Relaxed point defects in Si4NAlC4 (R3m)

Each is one defect in a periodic cell, named by the atoms that it adds and removes. Nearby atoms may have rearranged, and its site needn't be the most stable one. Unless it was free, the lattice is the bulk crystal's, which may come from another functional.

One interstitial C atom (Al12C49N12Si48, charge +1, atomic moments summing to 0.5 μB), loosely relaxed in r2SCAN+rVV10:
121
Lattice="9.2302 5.3291 0 0 10.6581 0 0 3.5527 12.6073" pbc="T T T"
N 7.597 13.375 1.636
N 0.004 5.321 1.717
N 1.548 7.994 1.72
N 1.529 2.664 1.759
N 3.068 5.336 1.763
N 6.139 5.34 1.754
N 4.612 8.003 1.758
N 7.696 8.002 1.766
N -0.001 10.644 1.769
N 3.074 10.65 1.766
N 6.165 10.665 1.765
N 4.597 13.329 1.752
Al 9.154 12.477 2.141
Al 1.535 4.439 2.467
Al 4.608 4.444 2.474
Al 3.078 7.11 2.469
Al 6.153 7.114 2.471
Al 9.228 7.099 2.478
Al 1.533 9.749 2.489
Al 4.621 9.775 2.478
Al 7.707 9.786 2.488
Al 3.068 12.431 2.471
Al 6.142 12.447 2.458
Al 7.675 15.1 2.459
C 8.768 12.689 3.948
C 0.006 1.76 4.445
C 1.585 4.38 4.438
C 4.614 4.441 4.442
C 3.152 7.095 4.44
C 6.169 7.127 4.436
C 4.634 9.774 4.444
C 3.066 12.411 4.437
C 6.068 12.441 4.435
C 7.646 15.17 4.436
C 1.547 9.743 4.465
C 7.722 9.778 4.464
C 0.425 6.862 4.784
Si 7.468 13.452 5.044
Si 1.548 2.615 5.051
Si 3.095 5.318 5.054
Si 6.122 5.373 5.051
Si 4.664 8.011 5.051
Si 7.703 7.98 5.054
Si 3.097 10.656 5.054
Si 6.161 10.67 5.054
Si 4.56 13.328 5.052
Si 9.225 15.977 5.056
Si 0.066 5.109 5.181
Si 1.762 8.049 5.183
C 6.16 10.661 6.949
C 7.701 13.318 6.916
C 0.013 5.286 7.034
C 3.077 5.327 6.953
C 1.585 8.005 7.035
C 4.628 7.997 6.957
C 7.7 7.988 6.959
C 0.002 10.654 6.953
C 3.088 10.655 6.959
C 1.541 13.311 6.958
C 4.608 13.324 6.952
C 6.148 15.991 6.952
Si 0.005 3.514 7.613
Si 1.558 6.207 7.599
Si 4.614 6.219 7.566
Si 0.01 8.887 7.56
Si 3.117 8.898 7.612
Si 6.164 8.886 7.565
Si 1.545 11.538 7.567
Si 7.691 11.537 7.562
Si 4.621 11.55 7.565
Si 3.074 14.208 7.57
Si 6.142 14.216 7.563
Si 7.689 16.871 7.563
C 0.004 3.543 9.493
C 1.544 6.212 9.483
C 4.609 6.216 9.459
C -0.001 8.877 9.456
C 3.093 8.885 9.492
C 6.157 8.891 9.459
C 1.542 11.543 9.464
C 4.62 11.548 9.464
C 7.693 11.548 9.46
C 3.077 14.212 9.467
C 6.155 14.207 9.457
C 7.689 16.876 9.462
Si 1.543 4.436 10.094
Si -0.001 7.1 10.072
Si 3.08 7.105 10.09
Si 6.139 7.115 10.056
Si 1.542 9.769 10.072
Si 4.623 9.778 10.089
Si 7.692 9.77 10.084
Si 0.002 12.428 10.078
Si 3.083 12.437 10.072
Si 6.155 12.435 10.079
Si 4.615 15.1 10.077
Si 7.689 15.096 10.063
C 6.117 7.128 11.944
C 1.537 4.439 11.997
C 3.066 7.109 11.992
C 1.535 9.77 11.973
C 4.61 9.781 11.992
C 7.689 9.772 11.993
C 3.083 12.443 11.975
C 6.154 12.439 11.988
C 9.225 12.425 11.973
C 4.615 15.102 11.989
C 7.687 15.102 11.965
C 9.225 17.763 11.976
Si 1.552 11.554 12.546
Si 9.228 14.194 12.543
Si 7.644 16.901 12.5
Si 1.533 6.216 12.588
Si 4.604 6.223 12.581
Si 3.073 8.885 12.586
Si 6.144 8.89 12.582
Si 9.228 8.879 12.591
Si 7.69 11.549 12.592
Si 4.616 11.554 12.587
Si 3.076 14.212 12.592
Si 6.155 14.214 12.587

One interstitial C atom (Al12C49N12Si48, charge +3, atomic moments summing to 0.5 μB), loosely relaxed in r2SCAN+rVV10:
121
Lattice="9.2302 5.3291 0 0 10.6581 0 0 3.5527 12.6073" pbc="T T T"
N 1.533 2.661 1.767
N 3.06 5.319 1.753
N 6.171 5.319 1.753
N 1.544 7.989 1.77
N 4.615 8.011 1.755
N 7.688 7.989 1.77
N 0.006 10.653 1.769
N 3.078 10.664 1.768
N 6.153 10.663 1.768
N 9.226 10.653 1.769
N 4.616 13.328 1.768
N 7.698 13.319 1.768
Al 4.616 4.455 2.395
Al 3.09 7.097 2.399
Al 6.141 7.097 2.397
Al 1.526 4.432 2.459
Al 0.004 7.098 2.462
Al 9.228 7.098 2.461
Al 1.547 9.769 2.462
Al 4.616 9.784 2.46
Al 7.685 9.768 2.462
Al 3.074 12.44 2.461
Al 6.158 12.44 2.46
Al 7.706 15.09 2.459
C 4.621 6.213 4.131
C 1.501 4.418 4.441
C 4.618 4.655 4.411
C 3.259 7 4.413
C 5.971 6.997 4.413
C 0.031 7.084 4.439
C 9.204 7.082 4.439
C 1.573 9.753 4.44
C 4.616 9.815 4.441
C 7.657 9.752 4.439
C 3.075 12.474 4.439
C 6.16 12.47 4.439
C 7.733 15.075 4.441
Si 1.515 2.653 5.066
Si 1.502 8.014 5.087
Si 7.731 8.014 5.088
Si 0.023 10.641 5.067
Si 9.207 10.642 5.066
Si 3.078 10.687 5.066
Si 6.152 10.684 5.066
Si 4.617 13.279 5.089
Si 7.718 13.311 5.067
Si 6.296 5.247 5.169
Si 2.937 5.252 5.167
Si 4.613 8.153 5.167
C 3.066 5.324 6.993
C 1.556 7.982 6.956
C 4.614 8.007 6.994
C 7.672 7.982 6.956
C 0.006 10.652 6.959
C 3.076 10.667 6.958
C 6.152 10.667 6.958
C 9.222 10.653 6.958
C 1.531 13.319 6.958
C 4.615 13.346 6.957
C 7.698 13.319 6.959
C 6.164 15.982 6.995
Si 0 3.553 7.582
Si 1.516 6.215 7.601
Si 4.614 6.218 7.59
Si 3.067 8.901 7.601
Si 6.161 8.901 7.6
Si 1.536 11.547 7.585
Si 4.614 11.546 7.582
Si 7.691 11.546 7.585
Si 3.063 14.196 7.601
Si 6.165 14.196 7.602
Si 9.228 14.211 7.582
Si 7.712 16.873 7.602
C 1.534 6.216 9.48
C 4.615 6.218 9.469
C 0.004 8.877 9.472
C 3.075 8.885 9.48
C 6.155 8.885 9.48
C 9.226 8.877 9.471
C 1.538 11.546 9.475
C 7.691 11.546 9.475
C 4.615 11.554 9.472
C 3.075 14.21 9.479
C 6.155 14.21 9.48
C 7.696 16.874 9.48
Si 1.533 4.439 10.091
Si 3.074 7.105 10.088
Si 6.155 7.105 10.088
Si 1.534 9.773 10.091
Si 4.614 9.775 10.089
Si 7.695 9.773 10.091
Si 0.003 12.434 10.094
Si 3.072 12.435 10.091
Si 6.155 12.434 10.091
Si 9.225 12.434 10.094
Si 4.614 15.099 10.091
Si 7.695 15.097 10.092
C 1.536 4.44 11.995
C 3.075 7.102 11.99
C 6.154 7.102 11.99
C 1.533 9.771 11.994
C 4.614 9.772 11.996
C 7.695 9.771 11.994
C 0 12.435 11.998
C 3.073 12.438 11.994
C 6.155 12.438 11.994
C 9.229 12.435 11.998
C 4.614 15.1 11.994
C 7.692 15.099 11.995
Si 0.002 3.551 12.59
Si 1.536 6.215 12.588
Si 4.615 6.217 12.582
Si 3.068 8.877 12.57
Si 6.161 8.877 12.57
Si 1.537 11.546 12.584
Si 7.692 11.547 12.584
Si 4.615 11.556 12.572
Si 3.076 14.214 12.588
Si 6.154 14.214 12.588
Si 9.227 14.209 12.59
Si 7.694 16.873 12.588

One interstitial C atom (Al12C49N12Si48, charge -1, atomic moments summing to 0.5 μB), loosely relaxed in r2SCAN+rVV10:
121
Lattice="9.2302 5.3291 0 0 10.6581 0 0 3.5527 12.6073" pbc="T T T"
Si 1.587 2.723 0.041
Si 3.149 10.673 0.04
N 6.135 5.313 1.743
N 1.526 7.991 1.741
N 4.61 7.989 1.745
N 7.683 7.984 1.742
N 0.013 10.662 1.656
N 4.604 13.314 1.747
N 7.671 13.31 1.748
N 1.539 2.711 1.806
N 3.068 5.34 1.754
N 3.117 10.635 1.805
N 6.159 10.644 1.757
N 9.226 10.659 1.75
Al 0.001 1.741 2.428
Al 6.144 7.087 2.447
Al 1.51 9.785 2.429
Al 7.723 15.115 2.41
Al 4.603 4.433 2.465
Al 1.531 4.464 2.497
Al 3.064 7.114 2.464
Al 4.631 9.75 2.497
Al 7.696 9.755 2.467
Al 3.069 12.428 2.476
Al 6.143 12.427 2.47
Al 9.216 12.437 2.458
C 1.517 4.437 4.447
C 4.585 4.421 4.424
C 3.049 7.094 4.425
C 6.115 7.082 4.401
C 9.208 7.092 4.411
C 1.517 9.759 4.413
C 4.602 9.752 4.448
C 7.674 9.755 4.43
C 3.056 12.421 4.433
C 6.131 12.419 4.431
C 9.208 12.422 4.422
C 7.673 15.088 4.401
Si 1.515 2.653 5.025
Si 3.055 5.32 5.034
Si 6.127 5.308 5.01
Si 1.512 7.987 5.023
Si 4.587 7.974 5.028
Si 7.65 7.964 4.999
Si 3.053 10.645 5.027
Si 6.135 10.645 5.039
Si 9.209 10.651 5.036
Si 4.59 13.307 5.032
Si 7.671 13.315 5.019
Si 9.208 15.975 5.018
C 3.052 5.318 6.937
C 1.508 7.979 6.929
C 4.571 7.971 6.93
C 7.617 7.951 6.878
C 3.045 10.649 6.933
C 6.127 10.644 6.945
C 9.207 10.642 6.947
C 1.507 13.316 6.939
C 4.584 13.307 6.935
C 7.669 13.306 6.929
C 6.114 15.959 6.919
C 9.2 15.973 6.933
Si 4.587 6.2 7.547
Si 9.147 8.836 7.481
Si 3.041 8.875 7.54
Si 6.102 8.859 7.537
Si 1.505 11.54 7.547
Si 6.128 14.186 7.538
Si 9.204 14.195 7.547
Si 7.645 16.842 7.533
Si 1.523 6.205 7.553
Si 4.583 11.536 7.551
Si 7.669 11.53 7.552
Si 3.051 14.209 7.553
C 8.814 8.636 9.272
C 1.59 6.293 9.447
C 3.038 8.913 9.44
C 6.02 8.864 9.436
C 1.499 11.553 9.449
C 3.155 14.223 9.448
C 6.157 14.162 9.439
C 7.605 16.763 9.433
C 4.597 6.206 9.456
C 4.578 11.549 9.456
C 7.681 11.513 9.451
C 9.214 14.181 9.455
Si 0.004 7.069 10.08
Si 6.124 7.088 10.058
Si 3.094 7.168 10.068
Si 7.54 9.737 10.054
Si 1.506 9.769 10.063
Si 4.548 9.784 10.063
Si 6.133 12.409 10.064
Si 3.039 12.461 10.079
Si 7.666 15.035 10.063
Si 4.672 15.083 10.068
Si 9.118 17.646 10.053
Si 1.876 4.647 10.238
C 0.394 3.788 10.325
C 0.01 7.087 11.991
C 6.149 7.102 11.971
C 3.1 7.152 11.981
C 1.532 9.766 11.973
C 4.595 9.784 11.973
C 7.614 9.779 11.958
C 6.146 12.432 11.974
C 3.061 12.455 11.99
C 4.666 15.097 11.981
C 7.691 15.073 11.974
C 9.194 17.69 11.956
C 1.75 4.567 12.14
Si 0.07 3.591 12.251
Si 4.62 6.219 12.573
Si 0 8.873 12.576
Si 3.075 8.905 12.581
Si 6.134 8.88 12.576
Si 1.512 11.547 12.569
Si 7.681 11.525 12.57
Si 4.605 11.552 12.573
Si 6.173 14.198 12.584
Si 7.68 16.856 12.58

One interstitial Si atom (Al12C48N12Si49, charge +4), relaxed in r2SCAN+rVV10:
121
Lattice="9.2302 5.3291 0 0 10.6581 0 0 3.5527 12.6073" pbc="T T T"
N 1.536 2.66 1.751
N -0.001 5.327 1.751
N 3.067 5.322 1.753
N 6.148 5.326 1.773
N 1.529 7.989 1.751
N 4.611 7.989 1.774
N 7.684 7.989 1.773
N 3.065 10.656 1.751
N 6.147 10.658 1.752
N 4.609 13.313 1.75
N 7.686 13.313 1.751
N 9.229 15.98 1.753
Al 0.015 1.764 2.433
Al 4.592 4.421 2.433
Al 3.05 7.093 2.434
Al 6.148 7.102 2.418
Al 4.604 9.788 2.433
Al 7.691 9.787 2.433
Al 7.704 15.079 2.434
Al 1.53 4.433 2.458
Al 1.536 9.762 2.458
Al 3.07 12.429 2.458
Al 6.147 12.433 2.459
Al 9.225 12.429 2.458
C 0.028 1.759 4.412
C 1.532 4.435 4.432
C 4.583 4.414 4.412
C 3.038 7.088 4.413
C 1.534 9.765 4.432
C 4.603 9.802 4.412
C 7.693 9.8 4.411
C 3.072 12.43 4.429
C 6.149 12.43 4.433
C 9.227 12.428 4.429
C 7.715 15.07 4.412
C 6.147 7.1 4.48
Si 6.149 5.157 4.892
Si 4.463 8.075 4.892
Si 7.832 8.073 4.894
Si 1.559 2.667 5.029
Si 0.013 5.343 5.029
Si 3.056 5.315 5.027
Si 1.506 7.997 5.028
Si 0.009 10.646 5.026
Si 3.051 10.674 5.028
Si 6.148 10.67 5.026
Si 4.603 13.292 5.028
Si 7.694 13.29 5.028
Si 6.146 7.1 6.295
C 3.036 5.305 6.939
C 1.547 7.976 6.935
C 4.66 7.959 6.932
C 7.632 7.959 6.929
C 0.028 10.633 6.937
C 3.088 10.648 6.935
C 9.203 10.648 6.936
C 6.145 10.695 6.938
C 1.518 13.305 6.936
C 4.603 13.34 6.935
C 7.691 13.337 6.936
C 6.147 16.044 6.931
Si 0.025 3.568 7.574
Si 1.506 6.209 7.57
Si 0.01 8.859 7.57
Si 3.036 8.898 7.574
Si 1.555 11.538 7.57
Si 4.598 11.568 7.57
Si 7.692 11.565 7.57
Si 3.053 14.189 7.57
Si 6.147 14.169 7.574
Si 4.466 6.133 7.685
Si 6.144 9.043 7.684
Si 7.827 16.789 7.683
C 1.528 6.211 9.458
C 4.6 6.208 9.5
C 3.082 8.871 9.451
C 6.146 8.889 9.5
C 9.212 8.872 9.452
C 1.536 11.541 9.458
C 4.609 11.548 9.461
C 7.686 11.547 9.46
C 3.066 14.204 9.458
C 6.147 14.219 9.452
C 9.228 14.203 9.458
C 7.694 16.866 9.499
Si 1.532 4.437 10.08
Si 3.048 7.106 10.101
Si 6.147 7.103 10.101
Si 1.531 9.767 10.079
Si 4.593 9.784 10.103
Si 7.698 9.784 10.102
Si 0.014 12.435 10.1
Si 3.069 12.431 10.086
Si 6.147 12.43 10.082
Si 9.223 12.43 10.086
Si 4.6 15.074 10.101
Si 7.693 15.074 10.1
C 1.528 4.437 11.977
C 3.067 7.103 11.987
C 6.146 7.103 11.988
C 1.533 9.767 11.977
C 4.605 9.769 11.995
C 7.687 9.769 11.994
C 3.07 12.431 11.986
C 6.146 12.433 11.986
C 9.222 12.431 11.986
C 4.607 15.092 11.986
C 7.686 15.092 11.986
C 9.225 17.761 11.985
Si 1.531 6.212 12.58
Si 4.605 6.209 12.581
Si 3.064 8.877 12.582
Si 6.147 8.88 12.584
Si 9.229 8.877 12.582
Si 1.532 11.542 12.58
Si 4.607 11.547 12.583
Si 7.687 11.547 12.582
Si 3.065 14.206 12.58
Si 6.147 14.208 12.581
Si 9.229 14.206 12.58
Si 7.689 16.867 12.581

N in place of one Al atom (Al11C48N13Si48, charge +2), loosely relaxed in r2SCAN+rVV10:
120
Lattice="9.2302 5.3291 0 0 10.6581 0 0 3.5527 12.6073" pbc="T T T"
Si 9.203 10.62 0.007
N 0 5.174 1.71
N 7.598 13.403 1.72
N 1.546 2.638 1.753
N 3.07 5.32 1.762
N 6.13 5.341 1.752
N 4.57 7.985 1.772
N 7.663 7.977 1.751
N 3.065 10.641 1.768
N 6.141 10.644 1.755
N 4.611 13.308 1.752
N 9.223 15.999 1.758
N 1.371 7.95 1.977
Al 1.507 4.436 2.431
Al 7.712 9.786 2.429
Al 6.182 12.421 2.44
Al 7.677 15.114 2.442
Al 4.617 4.422 2.458
Al 3.105 7.044 2.516
Al 6.143 7.105 2.46
Al 9.216 7.127 2.455
Al 4.614 9.768 2.473
Al 1.519 9.867 2.513
Al 3.081 12.437 2.459
N 0.325 7.48 2.765
C 0.152 7.404 4.029
C 0.018 1.79 4.43
C 4.631 4.449 4.431
C 1.567 4.457 4.419
C 6.172 7.119 4.429
C 4.629 9.779 4.444
C 7.693 9.789 4.416
C 3.099 12.45 4.429
C 6.18 12.427 4.414
C 7.712 15.133 4.419
C 3.119 7.103 4.461
C 1.562 9.824 4.46
Si 1.559 2.645 5.049
Si 6.156 5.346 5.048
Si 7.707 7.975 5.048
Si 4.633 13.339 5.043
Si 7.623 13.394 5.011
Si 0.016 5.107 5.086
Si 3.108 5.325 5.068
Si 4.662 8.013 5.06
Si 1.715 8.097 5.081
Si 0.007 10.686 5.065
Si 3.125 10.692 5.067
Si 6.16 10.666 5.053
C 0.009 5.348 6.922
C 1.533 7.987 6.927
C 7.698 7.996 6.944
C 6.155 10.657 6.948
C 1.549 13.322 6.947
C 4.629 13.318 6.942
C 7.729 13.309 6.891
C 6.163 15.987 6.943
C 3.089 5.319 6.956
C 4.623 7.991 6.954
C 0.003 10.665 6.953
C 3.084 10.662 6.958
Si 6.159 14.212 7.55
Si 0.007 3.529 7.568
Si 1.561 6.21 7.561
Si 4.624 6.213 7.57
Si 0.005 8.892 7.557
Si 3.098 8.89 7.571
Si 6.16 8.882 7.568
Si 1.542 11.545 7.572
Si 4.621 11.549 7.577
Si 7.685 11.545 7.551
Si 3.088 14.201 7.573
Si 7.693 16.875 7.57
C 1.535 6.207 9.446
C 7.685 11.539 9.441
C 6.158 14.197 9.447
C 9.224 14.2 9.449
C 4.61 6.205 9.462
C 3.065 8.872 9.463
C 6.148 8.873 9.461
C 9.228 8.88 9.459
C 1.527 11.536 9.469
C 4.603 11.54 9.477
C 3.074 14.19 9.475
C 7.686 16.87 9.464
Si 1.537 4.434 10.078
Si 3.07 7.094 10.077
Si 6.145 7.096 10.076
Si 1.522 9.759 10.079
Si 4.609 9.761 10.081
Si 7.683 9.765 10.073
Si 3.054 12.415 10.1
Si 6.147 12.425 10.077
Si 9.222 12.42 10.066
Si 4.613 15.085 10.076
Si 7.687 15.089 10.08
Si 9.22 17.753 10.077
C 1.527 4.428 11.981
C 3.06 7.095 11.982
C 6.131 7.096 11.977
C 1.511 9.743 11.998
C 4.595 9.759 11.985
C 7.676 9.756 11.978
C 6.128 12.42 11.985
C 9.212 12.404 11.954
C 4.598 15.077 11.983
C 7.679 15.083 11.981
C 9.201 17.759 11.997
C 3.019 12.399 12.052
Si 1.521 6.206 12.579
Si 4.601 6.203 12.578
Si 3.063 8.867 12.585
Si 6.137 8.871 12.579
Si 9.217 8.882 12.582
Si 1.447 11.492 12.581
Si 4.591 11.527 12.594
Si 7.676 11.533 12.578
Si 3.056 14.198 12.591
Si 6.143 14.198 12.582
Si 7.671 16.855 12.592

N in place of one Al atom (Al11C48N13Si48, charge -2, atomic moments summing to 1.4 μB), loosely relaxed in r2SCAN+rVV10:
120
Lattice="9.2302 5.3291 0 0 10.6581 0 0 3.5527 12.6073" pbc="T T T"
Si 7.681 13.328 0.023
N 1.699 8.191 1.645
N 9.138 10.423 1.644
N 6.115 10.659 1.749
N 7.552 13.402 1.71
N 1.524 2.688 1.766
N 6.121 5.345 1.752
N 3.036 5.354 1.767
N 4.59 7.994 1.765
N 7.644 7.966 1.753
N 3.078 10.713 1.753
N 4.584 13.342 1.751
N 9.21 16.019 1.751
Al 1.518 9.784 2.447
Al 7.669 9.78 2.446
Al 6.183 12.455 2.435
Al 7.688 15.062 2.437
Al 4.582 4.46 2.455
Al 1.43 4.582 2.495
Al 2.905 7.13 2.496
Al 6.113 7.104 2.46
Al 9.213 7.134 2.457
Al 4.582 9.77 2.456
Al 3.057 12.471 2.459
N 0.664 6.721 3.276
C 0.01 1.772 4.433
C 4.619 4.44 4.429
C 6.167 7.1 4.435
C 1.548 9.768 4.436
C 4.624 9.766 4.432
C 7.7 9.764 4.434
C 3.089 12.427 4.434
C 6.161 12.425 4.416
C 7.705 15.099 4.417
C 1.553 4.409 4.471
C 0.088 7.056 4.482
C 3.112 7.112 4.472
Si 1.552 2.647 5.04
Si 3.083 5.327 5.042
Si 6.162 5.323 5.021
Si 4.639 7.993 5.04
Si 7.701 7.985 5.029
Si 0.006 10.655 5.026
Si 3.089 10.657 5.029
Si 6.161 10.656 5.022
Si 4.626 13.321 5.02
Si 7.696 13.321 4.979
Si 0.015 5.246 5.099
Si 1.618 8.025 5.1
C 3.085 5.327 6.946
C 7.698 7.989 6.943
C 0.005 10.655 6.938
C 3.085 10.657 6.943
C 6.158 10.656 6.931
C 4.624 13.321 6.932
C 7.719 13.306 6.906
C 6.16 15.982 6.934
C 0.005 5.312 6.981
C 1.556 7.999 6.982
C 4.629 7.996 6.952
C 1.546 13.311 6.951
Si 4.623 11.546 7.547
Si 6.166 14.203 7.536
Si 0.005 3.534 7.572
Si 1.551 6.212 7.565
Si 4.622 6.217 7.554
Si 0.004 8.884 7.556
Si 3.096 8.889 7.575
Si 6.162 8.884 7.556
Si 1.542 11.54 7.56
Si 7.691 11.54 7.55
Si 3.083 14.21 7.551
Si 7.695 16.871 7.551
C 4.618 11.548 9.443
C 7.685 11.544 9.444
C 3.077 14.219 9.445
C 6.156 14.208 9.439
C 7.686 16.876 9.445
C 1.544 6.215 9.453
C 4.611 6.221 9.451
C 3.078 8.889 9.467
C 6.15 8.887 9.453
C 9.229 8.878 9.463
C 1.538 11.549 9.455
C 9.226 14.209 9.451
Si 1.536 4.442 10.081
Si 3.072 7.112 10.084
Si 6.148 7.11 10.074
Si 1.53 9.776 10.088
Si 4.612 9.779 10.084
Si 7.686 9.77 10.077
Si 3.083 12.444 10.063
Si 6.151 12.436 10.074
Si 9.226 12.425 10.065
Si 4.616 15.103 10.069
Si 7.686 15.104 10.078
Si 9.22 17.761 10.085
C 9.216 12.417 11.934
C 3.084 12.456 11.933
C 1.529 4.45 11.983
C 3.06 7.12 11.985
C 6.134 7.118 11.953
C 1.512 9.785 11.98
C 4.595 9.781 11.985
C 7.675 9.773 11.977
C 6.141 12.44 11.979
C 4.607 15.113 11.971
C 7.673 15.109 11.963
C 9.212 17.773 11.968
Si 1.517 6.235 12.602
Si 4.606 6.234 12.585
Si 3.042 8.903 12.602
Si 6.134 8.882 12.586
Si 9.218 8.881 12.586
Si 1.53 11.578 12.594
Si 4.589 11.558 12.601
Si 7.682 11.55 12.587
Si 3.07 14.218 12.587
Si 6.147 14.222 12.584
Si 9.198 14.201 12.593

N in place of one Al atom (Al11C48N13Si48, charge -4), loosely relaxed in r2SCAN+rVV10:
120
Lattice="9.2302 5.3291 0 0 10.6581 0 0 3.5527 12.6073" pbc="T T T"
Si 4.635 2.677 0.004
Si 0.007 5.331 0.012
Si 6.14 5.319 0.01
Si 1.547 7.992 0.012
Si 9.227 15.943 0.011
N 7.309 13.575 1.465
N 0.035 5.143 1.683
N 6.049 5.41 1.715
N 1.728 8.074 1.686
N 1.547 2.617 1.76
N 3.083 5.311 1.753
N 4.649 8.021 1.754
N 7.71 7.959 1.759
N 0.072 10.581 1.781
N 3.141 10.68 1.752
N 6.213 10.66 1.762
N 4.608 13.312 1.762
Al 4.678 4.423 2.446
Al 1.52 4.452 2.448
Al 3.061 7.104 2.445
Al 0.001 1.707 2.467
Al 6.167 7.073 2.45
Al 1.637 9.716 2.454
Al 4.672 9.788 2.459
Al 7.775 9.798 2.458
Al 3.116 12.443 2.463
Al 6.447 12.437 2.54
Al 8.171 14.554 2.668
N 8.561 12.819 3.363
C 0.003 1.771 4.439
C 1.542 4.424 4.429
C 4.617 4.438 4.435
C 3.092 7.104 4.427
C 6.155 7.115 4.431
C 1.545 9.768 4.436
C 4.621 9.767 4.432
C 7.692 9.769 4.435
C 3.065 12.428 4.439
C 6.095 12.429 4.497
C 7.691 15.136 4.508
C 0 7.105 4.585
Si 1.536 2.659 5.021
Si 0.003 5.317 5.043
Si 3.076 5.326 5.011
Si 6.159 5.337 5.019
Si 1.553 7.992 5.046
Si 4.621 7.993 5.015
Si 7.692 7.994 5.018
Si 3.082 10.656 5.026
Si 6.152 10.67 5.037
Si 4.595 13.323 5.041
Si 7.67 13.323 5.023
Si 9.226 15.985 5.052
C 3.066 5.33 6.927
C 4.614 7.997 6.935
C 7.692 7.993 6.935
C 3.081 10.658 6.941
C 6.155 10.66 6.941
C 1.532 13.321 6.943
C 6.139 15.995 6.943
C -0.001 5.324 6.955
C 1.546 7.993 6.956
C 0.01 10.657 6.956
C 4.594 13.335 6.955
C 7.656 13.339 6.984
Si 1.535 6.217 7.547
Si 4.6 6.215 7.535
Si 6.154 8.891 7.539
Si 4.618 11.556 7.544
Si 7.685 11.56 7.55
Si 9.216 14.204 7.549
Si 7.688 16.871 7.542
Si 3.077 8.882 7.556
Si 9.226 8.883 7.556
Si 1.542 11.544 7.554
Si 3.065 14.22 7.553
Si 6.134 14.222 7.567
C 4.592 6.216 9.423
C 0.002 8.879 9.449
C 6.149 8.9 9.426
C 1.545 11.547 9.447
C 4.619 11.554 9.443
C 7.684 16.879 9.438
C 1.537 6.213 9.451
C 3.078 8.883 9.452
C 9.227 8.881 9.451
C 7.686 11.54 9.455
C 3.069 14.222 9.453
C 6.136 14.22 9.463
Si 6.118 7.124 10.024
Si 1.53 4.44 10.086
Si 3.071 7.106 10.08
Si 1.536 9.77 10.081
Si 4.611 9.78 10.073
Si 7.689 9.765 10.084
Si 0.003 12.434 10.07
Si 3.082 12.445 10.07
Si 6.155 12.442 10.08
Si 9.225 12.428 10.071
Si 4.61 15.111 10.081
Si 7.689 15.095 10.069
C 0 7.09 11.946
C 6.091 7.143 11.855
C 0.006 12.425 11.946
C 3.092 12.45 11.944
C 7.699 15.104 11.946
C 1.535 4.429 11.989
C 3.07 7.101 11.981
C 1.542 9.771 11.968
C 4.605 9.787 11.958
C 7.697 9.754 11.988
C 6.165 12.44 11.984
C 4.625 15.109 11.981
Si 7.634 16.916 12.498
Si 1.531 6.211 12.596
Si 3.074 8.886 12.592
Si 7.707 11.535 12.596
Si 4.617 11.556 12.592
Si 3.095 14.211 12.588
Si 6.183 14.231 12.597
